Relaxed structures from a DFT study of interstitial O at the Σ9 (221)[1-10] symmetric tilt grain boundary in fluorite CoSi2

They can include metastable forms and reference structures, such as a clean host or a free molecule. Learned potentials proposed many of the starting structures, and made any amorphous part.

A periodic cell (Co84OSi168), relaxed in r2SCAN with the first 42 atoms held:
253
Lattice="11.276 0 0 0 11.276 0 0 0 24.9794" pbc="T T T"
Si 0.94 6.16 0.242
Si 4.698 6.16 0.242
Si 8.457 6.16 0.242
Co 2.819 4.987 0.597
Co 6.578 4.987 0.597
Co 10.336 4.987 0.597
Si 0.94 3.656 0.816
Si 4.698 3.656 0.816
Si 8.457 3.656 0.816
Si 2.819 9.243 1.074
Si 6.578 9.243 1.074
Si 10.336 9.243 1.074
Co 0.94 8.095 1.354
Co 4.698 8.095 1.354
Co 8.457 8.095 1.354
Si 2.819 6.859 1.876
Si 6.578 6.859 1.876
Si 10.336 6.859 1.876
Si 0.94 1.265 1.994
Si 4.698 1.265 1.994
Si 8.457 1.265 1.994
Si 0.94 6.903 22.986
Si 4.698 6.903 22.986
Si 8.457 6.903 22.986
Si 2.819 1.221 23.104
Si 6.578 1.221 23.104
Si 10.336 1.221 23.104
Co 0.94 2.457 23.626
Co 4.698 2.457 23.626
Co 8.457 2.457 23.626
Si 2.819 3.605 23.905
Si 6.578 3.605 23.905
Si 10.336 3.605 23.905
Si 0.94 9.294 24.164
Si 4.698 9.294 24.164
Si 8.457 9.294 24.164
Co 2.819 10.625 24.382
Co 6.578 10.625 24.382
Co 10.336 10.625 24.382
Si 0.94 0.522 24.738
Si 4.698 0.522 24.738
Si 8.457 0.522 24.738
Co 2.82 0.006 2.099
Co 6.579 0.006 2.099
Co 10.337 0.005 2.082
Si 2.823 4.385 2.747
Si 6.575 4.385 2.747
Si 10.338 4.384 2.745
Si 0.943 9.988 2.705
Si 4.7 9.988 2.708
Si 8.456 9.988 2.706
Co 0.943 3.135 3.1
Co 4.7 3.136 3.114
Co 8.457 3.136 3.099
Si 2.822 1.873 3.574
Si 6.579 1.873 3.574
Si 10.338 1.874 3.55
Si 0.945 7.502 3.61
Si 4.7 7.508 3.612
Si 8.455 7.502 3.61
Co 2.826 6.271 4.068
Co 6.575 6.272 4.067
Co 10.338 6.273 4.061
Si 2.825 10.67 4.405
Si 6.58 10.67 4.406
Si 10.34 10.654 4.386
Si 0.944 5.011 4.469
Si 4.701 5.004 4.504
Si 8.456 5.01 4.469
Co 0.95 9.418 4.869
Co 4.703 9.427 4.874
Co 8.457 9.418 4.869
Si 0.948 2.522 5.34
Si 8.461 2.522 5.34
Si 4.705 2.528 5.361
Si 2.83 8.162 5.373
Si 6.577 8.162 5.373
Si 10.341 8.167 5.358
Co 10.343 1.243 5.718
Co 2.824 1.261 5.766
Co 6.587 1.261 5.766
Si 0.945 0.006 6.214
Si 4.706 0.011 6.222
Si 8.466 0.006 6.215
Si 2.84 5.645 6.26
Si 6.572 5.645 6.259
Si 10.344 5.641 6.251
Co 0.959 4.394 6.678
Co 4.707 4.38 6.737
Co 8.454 4.395 6.677
Si 10.344 3.117 7.045
Si 2.825 3.119 7.13
Si 6.589 3.119 7.13
Si 0.959 8.77 7.082
Si 4.708 8.792 7.089
Si 8.457 8.769 7.081
Co 2.848 7.522 7.586
Co 6.569 7.522 7.585
Co 10.347 7.525 7.561
Si 10.348 0.626 7.948
Si 2.823 0.644 7.997
Si 6.599 0.644 7.997
Si 0.961 6.281 8.016
Si 8.457 6.281 8.015
Si 4.709 6.259 8.078
Co 0.956 10.634 8.413
Co 8.467 10.633 8.413
Co 4.712 10.664 8.423
Si 8.46 3.794 8.849
Si 0.961 3.792 8.851
Si 4.712 3.773 8.93
Si 2.839 9.419 8.876
Si 6.585 9.418 8.876
Si 10.35 9.422 8.862
Co 10.348 2.494 9.194
Co 2.822 2.513 9.391
Co 6.603 2.511 9.392
Si 0.955 1.222 9.745
Si 8.469 1.22 9.746
Si 4.712 1.272 9.735
Si 10.35 6.996 9.727
Si 2.85 6.952 9.758
Si 6.574 6.953 9.757
Co 0.968 5.683 10.268
Co 8.455 5.685 10.265
Si 10.349 4.578 10.386
Co 4.712 5.645 10.405
Si 2.814 4.401 10.482
Si 6.611 4.401 10.482
Si 0.957 10.053 10.623
Si 4.714 10.067 10.62
Si 8.47 10.052 10.623
O 10.337 3.059 11.041
Co 2.84 8.827 11.146
Co 6.588 8.826 11.145
Co 10.352 8.8 11.131
Si 0.967 7.652 11.404
Si 4.714 7.678 11.431
Si 8.462 7.651 11.404
Si 2.802 1.998 11.693
Si 6.624 1.997 11.694
Co 0.95 0.628 11.944
Co 8.477 0.625 11.947
Co 4.713 0.684 11.883
Si 10.351 1.852 12.138
Si 10.354 10.68 12.26
Si 2.864 10.759 12.261
Si 6.564 10.757 12.261
Si 2.868 5.088 12.736
Si 6.562 5.087 12.736
Si 10.354 5.107 12.899
Co 0.964 6.243 13.072
Co 8.466 6.241 13.071
Co 4.715 6.292 13.105
Si 2.824 7.604 13.304
Si 6.604 7.604 13.303
Si 10.351 7.602 13.304
Si 4.714 2.03 13.579
Si 0.98 2.016 13.652
Si 8.447 2.014 13.655
Co 2.841 3.177 13.879
Co 6.586 3.176 13.88
Co 10.351 3.162 14.058
Si 0.972 4.401 14.415
Si 4.712 4.414 14.389
Si 8.453 4.4 14.415
Si 2.827 9.991 14.487
Si 6.592 9.991 14.488
Si 10.347 9.997 14.515
Co 0.955 11.249 14.643
Co 8.462 11.248 14.646
Co 4.708 11.254 14.577
Si 2.844 1.271 15.23
Si 6.574 1.27 15.231
Si 0.954 6.873 15.235
Si 8.467 6.872 15.234
Si 10.347 1.236 15.296
Si 4.71 6.882 15.253
Co 2.826 8.122 15.603
Co 6.592 8.121 15.603
Co 10.347 8.116 15.605
Si 2.838 3.771 16.137
Si 6.582 3.771 16.137
Si 0.949 9.38 16.085
Si 4.708 9.39 16.065
Si 8.466 9.379 16.086
Si 10.347 3.79 16.237
Co 0.963 5.011 16.604
Co 4.708 5.006 16.584
Co 8.454 5.011 16.604
Si 0.956 0.597 16.941
Si 4.707 0.599 16.911
Si 8.458 0.598 16.942
Si 2.835 6.271 17.009
Si 6.58 6.271 17.01
Si 10.345 6.268 17.005
Co 10.344 1.843 17.441
Co 2.834 1.851 17.392
Co 6.578 1.852 17.392
Si 0.955 3.11 17.905
Si 4.705 3.117 17.897
Si 8.455 3.11 17.905
Si 2.828 8.74 17.851
Si 6.583 8.739 17.851
Si 10.343 8.736 17.855
Co 0.948 9.998 18.271
Co 4.704 10.006 18.253
Co 8.46 9.997 18.271
Si 10.341 11.239 18.737
Si 2.825 11.257 18.724
Si 6.581 11.256 18.725
Si 0.95 5.644 18.79
Si 4.704 5.639 18.774
Si 8.458 5.644 18.79
Co 2.827 6.894 19.229
Co 6.579 6.894 19.23
Co 10.341 6.887 19.23
Si 2.826 2.509 19.606
Si 6.579 2.509 19.606
Si 10.341 2.516 19.634
Si 0.944 8.152 19.636
Si 4.702 8.161 19.632
Si 8.459 8.152 19.637
Co 0.947 3.771 20.113
Co 4.702 3.771 20.108
Co 8.457 3.772 20.113
Si 0.943 10.634 20.488
Si 4.701 10.636 20.479
Si 8.458 10.634 20.488
Si 2.824 5.022 20.581
Si 6.577 5.022 20.581
Si 10.339 5.019 20.584
Co 2.821 0.622 20.912
Co 6.579 0.622 20.912
Co 10.338 0.619 20.918
Si 0.942 1.853 21.372
Si 4.699 1.854 21.37
Si 8.456 1.853 21.372
Si 2.822 7.51 21.413
Si 6.578 7.51 21.413
Si 10.338 7.509 21.413
Co 0.94 8.771 21.876
Co 4.699 8.774 21.874
Co 8.458 8.771 21.876
Si 2.819 10.017 22.237
Si 6.577 10.017 22.237
Si 10.336 10.014 22.239
Si 0.943 4.346 22.274
Si 4.7 4.345 22.272
Si 8.457 4.347 22.274
Co 2.82 5.644 22.884
Co 6.578 5.644 22.884
Co 10.337 5.643 22.885

A periodic cell (Co84OSi168), relaxed in r2SCAN with the first 42 atoms held:
253
Lattice="11.276 0 0 0 11.276 0 0 0 24.9794" pbc="T T T"
Si 0.94 6.16 0.242
Si 4.698 6.16 0.242
Si 8.457 6.16 0.242
Co 2.819 4.987 0.597
Co 6.578 4.987 0.597
Co 10.336 4.987 0.597
Si 0.94 3.656 0.816
Si 4.698 3.656 0.816
Si 8.457 3.656 0.816
Si 2.819 9.243 1.074
Si 6.578 9.243 1.074
Si 10.336 9.243 1.074
Co 0.94 8.095 1.354
Co 4.698 8.095 1.354
Co 8.457 8.095 1.354
Si 2.819 6.859 1.876
Si 6.578 6.859 1.876
Si 10.336 6.859 1.876
Si 0.94 1.265 1.994
Si 4.698 1.265 1.994
Si 8.457 1.265 1.994
Si 0.94 6.903 22.986
Si 4.698 6.903 22.986
Si 8.457 6.903 22.986
Si 2.819 1.221 23.104
Si 6.578 1.221 23.104
Si 10.336 1.221 23.104
Co 0.94 2.457 23.626
Co 4.698 2.457 23.626
Co 8.457 2.457 23.626
Si 2.819 3.605 23.905
Si 6.578 3.605 23.905
Si 10.336 3.605 23.905
Si 0.94 9.294 24.164
Si 4.698 9.294 24.164
Si 8.457 9.294 24.164
Co 2.819 10.625 24.382
Co 6.578 10.625 24.382
Co 10.336 10.625 24.382
Si 0.94 0.522 24.738
Si 4.698 0.522 24.738
Si 8.457 0.522 24.738
Co 2.82 0.003 2.1
Co 6.583 0.008 2.092
Co 10.335 0.007 2.095
Si 2.816 4.376 2.743
Si 6.575 4.38 2.744
Si 10.335 4.383 2.747
Si 0.935 9.988 2.705
Si 4.705 9.992 2.697
Si 8.46 9.982 2.712
Co 0.938 3.134 3.114
Co 4.697 3.132 3.109
Co 8.456 3.135 3.109
Si 2.816 1.872 3.574
Si 6.577 1.871 3.57
Si 10.334 1.871 3.573
Si 0.927 7.493 3.607
Si 4.703 7.497 3.603
Si 8.457 7.494 3.611
Co 2.813 6.259 4.065
Co 6.574 6.261 4.072
Co 10.331 6.26 4.079
Si 2.818 10.669 4.398
Si 6.592 10.668 4.396
Si 10.33 10.666 4.401
Si 0.937 4.992 4.513
Si 4.699 4.996 4.492
Si 8.449 4.995 4.497
Co 0.926 9.417 4.868
Co 4.718 9.428 4.856
Co 8.464 9.408 4.88
Si 2.826 8.199 5.272
Si 0.933 2.522 5.362
Si 4.693 2.515 5.352
Si 8.451 2.519 5.353
Si 6.594 8.149 5.37
Si 10.334 8.146 5.396
Co 2.813 1.252 5.762
Co 6.58 1.255 5.756
Co 10.33 1.254 5.76
Si 0.93 0.006 6.215
Si 4.701 0.013 6.213
Si 8.454 11.272 6.22
Si 2.835 5.628 6.251
Si 6.573 5.622 6.26
Si 10.296 5.61 6.258
Co 4.684 4.362 6.723
Co 8.443 4.366 6.729
Co 0.922 4.365 6.769
Si 2.806 3.101 7.137
Si 6.559 3.099 7.132
Si 10.313 3.092 7.14
Si 0.96 8.786 7.079
Si 4.791 8.829 7.061
Si 8.473 8.751 7.098
Co 2.94 7.612 7.44
Co 6.596 7.497 7.594
Co 10.356 7.476 7.636
Si 0.974 6.338 7.777
Si 2.807 0.636 7.986
Si 6.572 0.632 7.981
Si 10.311 0.607 7.979
Si 4.727 6.243 8.02
Si 8.451 6.234 8.08
Co 0.922 10.641 8.416
Co 8.44 10.627 8.415
Co 4.699 10.66 8.419
Si 2.815 9.449 8.832
Si 8.396 3.739 8.909
Si 4.654 3.765 8.919
Si 6.568 9.403 8.883
Si 10.325 9.402 8.88
Si 0.851 3.684 8.964
O 1.677 6.261 9.33
Co 10.257 2.443 9.386
Co 2.781 2.494 9.382
Co 6.529 2.484 9.383
Si 0.898 1.237 9.75
Si 3.093 7.108 9.666
Si 4.66 1.244 9.759
Si 8.393 1.216 9.755
Si 6.551 6.923 9.769
Si 10.262 6.881 9.818
Co 4.657 5.641 10.376
Co 8.385 5.605 10.387
Si 6.519 4.347 10.506
Si 10.21 4.293 10.515
Si 2.8 4.269 10.611
Si 0.921 10.04 10.612
Si 4.688 10.045 10.615
Si 8.442 10.038 10.617
Co 0.725 5.48 10.771
Co 2.803 8.791 11.102
Co 6.574 8.806 11.143
Co 10.319 8.805 11.129
Si 8.442 7.645 11.417
Si 0.908 7.71 11.542
Si 4.715 7.674 11.467
Si 2.798 1.936 11.687
Si 10.304 1.949 11.705
Si 6.55 1.959 11.682
Co 0.91 0.63 11.902
Co 4.666 0.623 11.91
Co 8.422 0.623 11.911
Si 2.784 10.717 12.253
Si 6.544 10.734 12.263
Si 10.304 10.728 12.26
Si 6.615 5.109 12.731
Si 10.451 5.114 12.722
Si 2.807 5.154 12.752
Co 4.724 6.28 13.106
Co 8.51 6.259 13.086
Co 0.984 6.339 13.198
Si 6.618 7.594 13.323
Si 10.339 7.629 13.344
Si 2.866 7.652 13.318
Si 0.954 2.031 13.564
Si 4.715 2.023 13.568
Si 8.475 2.021 13.573
Co 2.836 3.185 13.83
Co 6.594 3.173 13.843
Co 10.351 3.179 13.857
Si 0.957 4.413 14.399
Si 4.717 4.407 14.37
Si 8.475 4.404 14.373
Si 2.845 10.021 14.507
Si 6.602 10.006 14.497
Si 10.353 10.014 14.505
Co 0.96 11.273 14.604
Co 4.725 11.272 14.613
Co 8.473 11.272 14.618
Si 2.837 1.296 15.209
Si 6.596 1.292 15.217
Si 10.354 1.29 15.217
Si 8.48 6.884 15.239
Si 0.956 6.901 15.326
Si 4.722 6.889 15.253
Co 2.848 8.146 15.623
Co 6.602 8.131 15.606
Co 10.345 8.146 15.632
Si 2.837 3.771 16.108
Si 6.595 3.773 16.104
Si 10.354 3.771 16.118
Si 0.958 9.408 16.077
Si 4.726 9.403 16.077
Si 8.47 9.405 16.081
Co 0.957 4.995 16.598
Co 4.713 5.002 16.568
Co 8.475 5.004 16.568
Si 0.956 0.613 16.909
Si 4.716 0.613 16.911
Si 8.471 0.613 16.915
Si 2.839 6.268 17.008
Si 6.594 6.266 16.998
Si 10.347 6.266 17.009
Co 2.834 1.86 17.378
Co 6.591 1.866 17.383
Co 10.351 1.858 17.386
Si 0.953 3.11 17.895
Si 4.71 3.12 17.885
Si 8.471 3.12 17.885
Si 6.592 8.747 17.853
Si 2.834 8.753 17.865
Si 10.348 8.752 17.869
Co 0.953 10.017 18.263
Co 4.713 10.015 18.262
Co 8.465 10.017 18.266
Si 2.832 11.271 18.718
Si 6.588 11.272 18.718
Si 10.346 11.268 18.72
Si 0.951 5.642 18.781
Si 4.709 5.64 18.763
Si 8.467 5.641 18.765
Co 2.83 6.896 19.225
Co 6.587 6.893 19.22
Co 10.345 6.894 19.227
Si 2.828 2.511 19.596
Si 6.586 2.513 19.597
Si 10.344 2.512 19.599
Si 0.949 8.163 19.631
Si 4.709 8.162 19.63
Si 8.463 8.161 19.63
Co 0.948 3.769 20.106
Co 4.706 3.772 20.099
Co 8.464 3.773 20.099
Si 0.945 10.64 20.484
Si 4.705 10.641 20.483
Si 8.461 10.641 20.485
Si 2.826 5.022 20.574
Si 6.583 5.022 20.573
Si 10.343 5.021 20.575
Co 2.824 0.627 20.911
Co 6.582 0.629 20.911
Co 10.34 0.627 20.911
Si 0.943 1.856 21.369
Si 4.701 1.859 21.367
Si 8.46 1.859 21.367
Si 2.823 7.51 21.41
Si 6.581 7.508 21.407
Si 10.339 7.509 21.412
Co 0.942 8.773 21.872
Co 4.701 8.773 21.872
Co 8.459 8.773 21.873
Si 2.821 10.02 22.235
Si 6.579 10.02 22.234
Si 10.338 10.02 22.235
Si 0.942 4.345 22.268
Si 4.701 4.345 22.265
Si 8.46 4.345 22.266
Co 2.82 5.641 22.877
Co 6.579 5.641 22.877
Co 10.338 5.641 22.88

A periodic cell (Co84OSi168), relaxed in r2SCAN with the first 42 atoms held:
253
Lattice="11.276 0 0 0 11.276 0 0 0 24.9794" pbc="T T T"
Si 0.94 6.16 0.242
Si 4.698 6.16 0.242
Si 8.457 6.16 0.242
Co 2.819 4.987 0.597
Co 6.578 4.987 0.597
Co 10.336 4.987 0.597
Si 0.94 3.656 0.816
Si 4.698 3.656 0.816
Si 8.457 3.656 0.816
Si 2.819 9.243 1.074
Si 6.578 9.243 1.074
Si 10.336 9.243 1.074
Co 0.94 8.095 1.354
Co 4.698 8.095 1.354
Co 8.457 8.095 1.354
Si 2.819 6.859 1.876
Si 6.578 6.859 1.876
Si 10.336 6.859 1.876
Si 0.94 1.265 1.994
Si 4.698 1.265 1.994
Si 8.457 1.265 1.994
Si 0.94 6.903 22.986
Si 4.698 6.903 22.986
Si 8.457 6.903 22.986
Si 2.819 1.221 23.104
Si 6.578 1.221 23.104
Si 10.336 1.221 23.104
Co 0.94 2.457 23.626
Co 4.698 2.457 23.626
Co 8.457 2.457 23.626
Si 2.819 3.605 23.905
Si 6.578 3.605 23.905
Si 10.336 3.605 23.905
Si 0.94 9.294 24.164
Si 4.698 9.294 24.164
Si 8.457 9.294 24.164
Co 2.819 10.625 24.382
Co 6.578 10.625 24.382
Co 10.336 10.625 24.382
Si 0.94 0.522 24.738
Si 4.698 0.522 24.738
Si 8.457 0.522 24.738
Co 2.818 0.006 2.085
Co 6.575 0.008 2.095
Co 10.336 0.006 2.097
Si 2.814 4.388 2.743
Si 10.323 4.388 2.746
Si 0.936 9.99 2.706
Si 4.695 9.99 2.711
Si 8.452 9.99 2.706
Si 6.575 4.396 2.752
Co 0.932 3.141 3.095
Co 4.696 3.141 3.096
Co 8.45 3.139 3.112
Si 2.815 1.88 3.548
Si 6.573 1.879 3.571
Si 10.329 1.878 3.569
Si 0.928 7.511 3.61
Si 4.692 7.521 3.616
Si 8.445 7.516 3.612
Co 2.812 6.282 4.06
Co 6.57 6.288 4.075
Co 10.319 6.278 4.064
Si 2.808 10.677 4.393
Si 6.567 10.683 4.405
Si 10.325 10.678 4.404
Si 0.927 5.022 4.452
Si 4.693 5.022 4.468
Si 8.441 5.011 4.503
Co 0.928 9.428 4.872
Co 4.691 9.441 4.884
Co 8.442 9.434 4.871
Si 0.916 2.541 5.334
Si 4.689 2.543 5.337
Si 8.44 2.542 5.358
Si 2.812 8.178 5.361
Si 6.564 8.177 5.389
Si 10.318 8.174 5.363
Co 2.803 1.274 5.723
Co 6.561 1.275 5.766
Co 10.323 1.274 5.761
Si 0.931 0.019 6.208
Si 4.676 0.026 6.238
Si 8.446 0.021 6.21
Si 2.8 5.655 6.248
Si 6.572 5.687 6.274
Si 10.286 5.663 6.256
Co 0.888 4.422 6.655
Co 4.702 4.417 6.673
Co 8.425 4.394 6.738
Si 2.783 3.167 7.03
Si 10.311 3.134 7.117
Si 0.917 8.78 7.081
Si 4.681 8.828 7.104
Si 8.438 8.797 7.081
Si 6.556 3.123 7.151
Co 2.815 7.537 7.564
Co 10.296 7.535 7.575
Co 6.559 7.573 7.624
Si 2.777 0.665 7.939
Si 6.56 0.65 7.969
Si 10.329 0.657 7.982
Si 0.912 6.297 7.999
Si 4.7 6.289 8.037
Si 8.419 6.285 8.068
Co 0.916 10.654 8.411
Co 8.437 10.664 8.406
Co 4.652 10.73 8.48
Si 0.883 3.803 8.834
Si 4.713 3.83 8.848
Si 2.786 9.429 8.846
Si 8.42 3.788 8.929
Si 10.325 9.424 8.86
Si 6.556 9.463 8.913
Co 2.733 2.653 9.181
Co 6.544 2.475 9.435
Co 10.315 2.527 9.388
Si 0.933 1.289 9.721
Si 8.449 1.277 9.676
Si 2.805 6.927 9.719
Si 10.29 6.955 9.741
Si 6.563 7.012 9.8
Si 4.963 1.057 10.073
Co 0.872 5.681 10.239
Co 4.73 5.675 10.318
Si 2.783 4.55 10.366
Co 8.398 5.691 10.367
Si 6.552 4.386 10.49
Si 10.292 4.439 10.472
Si 0.947 10.034 10.598
Si 4.62 9.958 10.572
Si 8.512 10.08 10.589
O 3.699 2.01 10.686
Co 2.793 8.74 11.085
Co 10.33 8.802 11.137
Co 6.537 8.953 11.262
Si 0.91 7.622 11.395
Si 4.707 7.631 11.445
Si 8.415 7.705 11.447
Si 10.518 2.104 11.718
Co 8.701 0.753 11.807
Si 6.655 1.868 11.757
Co 1.03 0.651 11.888
Si 2.999 1.64 12.145
Co 4.989 0.089 12.274
Si 2.759 10.544 12.313
Si 10.448 10.735 12.254
Si 7.114 10.747 12.465
Si 2.91 4.933 12.694
Si 10.373 5.037 12.744
Si 6.654 5.054 12.735
Co 1.018 6.179 13.031
Co 4.749 6.197 13.079
Co 8.505 6.263 13.078
Si 2.866 7.523 13.297
Si 10.408 7.536 13.292
Si 6.598 7.574 13.338
Si 0.969 1.986 13.624
Si 8.549 2.013 13.575
Si 4.839 1.842 13.695
Co 6.641 3.11 13.849
Co 2.933 3.033 13.914
Co 10.408 3.159 13.931
Si 4.764 4.34 14.38
Si 1.052 4.352 14.373
Si 8.504 4.385 14.378
Si 10.388 9.936 14.457
Co 8.506 11.203 14.516
Si 2.932 9.999 14.567
Si 6.556 9.998 14.578
Co 0.984 11.208 14.57
Co 4.765 11.235 14.926
Si 10.378 1.222 15.223
Si 0.993 6.83 15.194
Si 4.747 6.826 15.231
Si 8.501 6.85 15.234
Si 2.863 1.209 15.315
Si 6.673 1.244 15.275
Co 2.866 8.074 15.588
Co 6.62 8.088 15.617
Co 10.393 8.079 15.584
Si 2.873 3.727 16.149
Si 6.633 3.736 16.121
Si 10.383 3.751 16.145
Si 0.991 9.347 16.06
Si 8.507 9.351 16.06
Si 4.733 9.3 16.174
Co 0.993 4.975 16.564
Co 4.748 4.963 16.577
Co 8.5 4.982 16.574
Si 0.972 0.571 16.92
Si 8.51 0.572 16.916
Si 2.867 6.23 17
Si 6.617 6.232 17.01
Si 10.385 6.237 16.995
Si 4.742 0.606 17.073
Co 6.652 1.847 17.429
Co 10.373 1.82 17.387
Co 2.831 1.839 17.456
Si 10.372 8.71 17.833
Si 0.961 3.101 17.902
Si 4.739 3.09 17.903
Si 8.511 3.109 17.904
Si 2.85 8.707 17.855
Si 6.613 8.712 17.869
Co 0.969 9.975 18.248
Co 8.496 9.981 18.244
Co 4.73 9.963 18.333
Si 2.841 11.22 18.745
Si 6.618 11.228 18.738
Si 10.371 11.231 18.727
Si 0.969 5.619 18.758
Si 4.729 5.614 18.769
Si 8.487 5.622 18.766
Co 2.846 6.864 19.224
Co 6.606 6.866 19.232
Co 10.365 6.872 19.217
Si 2.833 2.512 19.64
Si 6.609 2.509 19.627
Si 10.359 2.494 19.601
Si 0.963 8.135 19.631
Si 8.485 8.137 19.628
Si 4.722 8.115 19.66
Co 0.949 3.766 20.11
Co 4.72 3.756 20.112
Co 8.486 3.764 20.113
Si 0.954 10.621 20.476
Si 4.712 10.629 20.521
Si 8.476 10.623 20.475
Si 2.833 5.006 20.58
Si 6.599 5.005 20.583
Si 10.353 5.017 20.583
Co 2.826 0.614 20.922
Co 6.597 0.614 20.918
Co 10.351 0.611 20.91
Si 0.946 1.848 21.373
Si 4.711 1.842 21.376
Si 8.474 1.846 21.373
Si 2.828 7.498 21.407
Si 6.588 7.499 21.412
Si 10.346 7.501 21.404
Co 0.949 8.765 21.868
Co 4.707 8.764 21.885
Co 8.466 8.766 21.867
Si 2.825 10.007 22.242
Si 6.589 10.008 22.24
Si 10.345 10.009 22.238
Si 0.944 4.345 22.272
Si 4.706 4.343 22.273
Si 8.466 4.345 22.274
Co 2.822 5.638 22.882
Co 6.58 5.639 22.884
Co 10.34 5.644 22.885
